Relaxed structures from a DFT study of interstitial N at the Σ11 (113)[1-10] symmetric tilt grain boundary in fluorite NiSi2

They can include metastable forms and reference structures, such as a clean host or a free molecule. Learned potentials proposed many of the starting structures, and made any amorphous part.

A slab (NNi42Si84), relaxed in r2SCAN with the first 21 atoms held:
127
Lattice="5.7128 -6.3158 0 5.7128 6.3158 0 0 0 35.05" pbc="T T F"
Ni 3.911 -2.376 16.39
Ni 7.72 -2.376 16.39
Ni 5.816 3.94 16.39
Si 3.719 -0.104 16.989
Si 7.528 -0.104 16.989
Si 5.624 6.212 16.989
Si 3.239 -3.394 18.323
Si 7.047 -3.394 18.323
Si 5.179 -1.893 18.329
Si 8.988 -1.893 18.329
Ni 1.791 0.472 18.328
Ni 5.599 0.472 18.328
Ni 9.408 0.472 18.328
Si 5.143 2.922 18.323
Si 7.084 4.423 18.329
Si 3.718 -0.099 19.673
Si 7.527 -0.099 19.673
Si 5.623 6.217 19.673
Ni 3.9 -2.373 20.252
Ni 7.709 -2.373 20.252
Ni 5.804 3.943 20.252
N 5.676 2.917 6.192
Si 7.283 3.667 6.437
Si 5.733 -2.899 6.509
Si 4.045 3.618 6.467
Ni 9.604 -0.459 6.92
Ni 1.861 -0.434 6.911
Ni 5.728 -0.623 6.961
Si 9.588 1.848 7.118
Si 1.946 1.882 7.055
Si 5.731 1.632 7.384
Si 3.799 0.047 7.912
Si 7.668 0.047 7.899
Si 5.737 -6.221 8.023
Ni 3.818 2.341 8.546
Ni 7.671 2.36 8.486
Ni 5.762 -3.99 8.633
Si 1.913 -1.654 8.821
Si 9.58 -1.665 8.829
Si 5.746 -1.72 8.865
Si 3.83 -3.408 9.676
Si 7.661 -3.405 9.7
Si 5.751 2.907 9.676
Ni 3.831 -1.094 10.037
Ni 7.664 -1.08 10.027
Ni 5.746 5.197 10.089
Si 5.746 -5.166 10.528
Si 3.821 1.166 10.486
Si 7.661 1.183 10.453
Si 1.942 -0.557 11.249
Si 9.552 -0.554 11.248
Si 5.748 -0.549 11.218
Ni 5.745 1.723 11.709
Ni 9.54 1.725 11.739
Ni 1.935 1.721 11.759
Si 3.844 -2.289 12.032
Si 7.662 -2.285 12.028
Si 5.753 4.018 12.063
Si 5.736 -4.031 12.957
Si 3.843 2.28 12.953
Si 7.64 2.281 12.951
Ni 1.948 -1.731 13.224
Ni 5.754 -1.723 13.199
Ni 9.557 -1.731 13.222
Si 1.934 0.53 13.742
Si 5.744 0.533 13.719
Si 9.546 0.532 13.731
Si 3.851 -1.199 14.479
Si 7.65 -1.199 14.48
Si 5.749 5.119 14.482
Ni 5.731 -5.238 14.96
Ni 3.839 1.076 14.955
Ni 7.635 1.076 14.954
Si 5.787 -2.888 15.267
Si 3.885 3.42 15.277
Si 7.692 3.419 15.278
Si 1.907 1.607 16.232
Si 5.715 1.608 16.234
Si 9.519 1.606 16.233
Si 1.896 1.614 20.426
Si 5.704 1.613 20.426
Si 9.512 1.613 20.426
Si 5.775 -2.888 21.381
Si 3.87 3.428 21.382
Si 7.679 3.428 21.382
Ni 5.723 -5.226 21.698
Ni 3.82 1.089 21.699
Ni 7.627 1.089 21.699
Si 3.832 -1.188 22.164
Si 7.641 -1.188 22.164
Si 5.736 5.128 22.164
Si 1.921 0.549 22.939
Si 5.73 0.549 22.94
Si 9.538 0.549 22.939
Ni 1.93 -1.715 23.413
Ni 5.738 -1.716 23.413
Ni 9.548 -1.715 23.413
Si 5.726 -4.015 23.711
Si 3.823 2.3 23.711
Si 7.631 2.301 23.711
Si 3.834 -2.265 24.615
Si 7.643 -2.264 24.615
Si 5.738 4.051 24.616
Ni 1.918 1.76 24.917
Ni 5.727 1.76 24.918
Ni 9.535 1.76 24.917
Si 1.929 -0.529 25.398
Si 5.739 -0.529 25.398
Si 9.547 -0.529 25.398
Si 5.728 -5.103 26.184
Si 3.824 1.213 26.184
Si 7.632 1.212 26.184
Ni 3.834 -1.062 26.526
Ni 7.643 -1.062 26.527
Ni 5.738 5.254 26.528
Si 3.832 -3.352 27.044
Si 7.641 -3.352 27.044
Si 5.736 2.963 27.044
Si 1.926 -1.544 27.977
Si 5.733 -1.544 27.977
Si 9.542 -1.544 27.978
Ni 5.736 -3.906 28.074
Ni 3.831 2.409 28.074
Ni 7.64 2.409 28.074
Si 5.739 -6.202 28.562
Si 3.835 0.113 28.562
Si 7.644 0.113 28.562
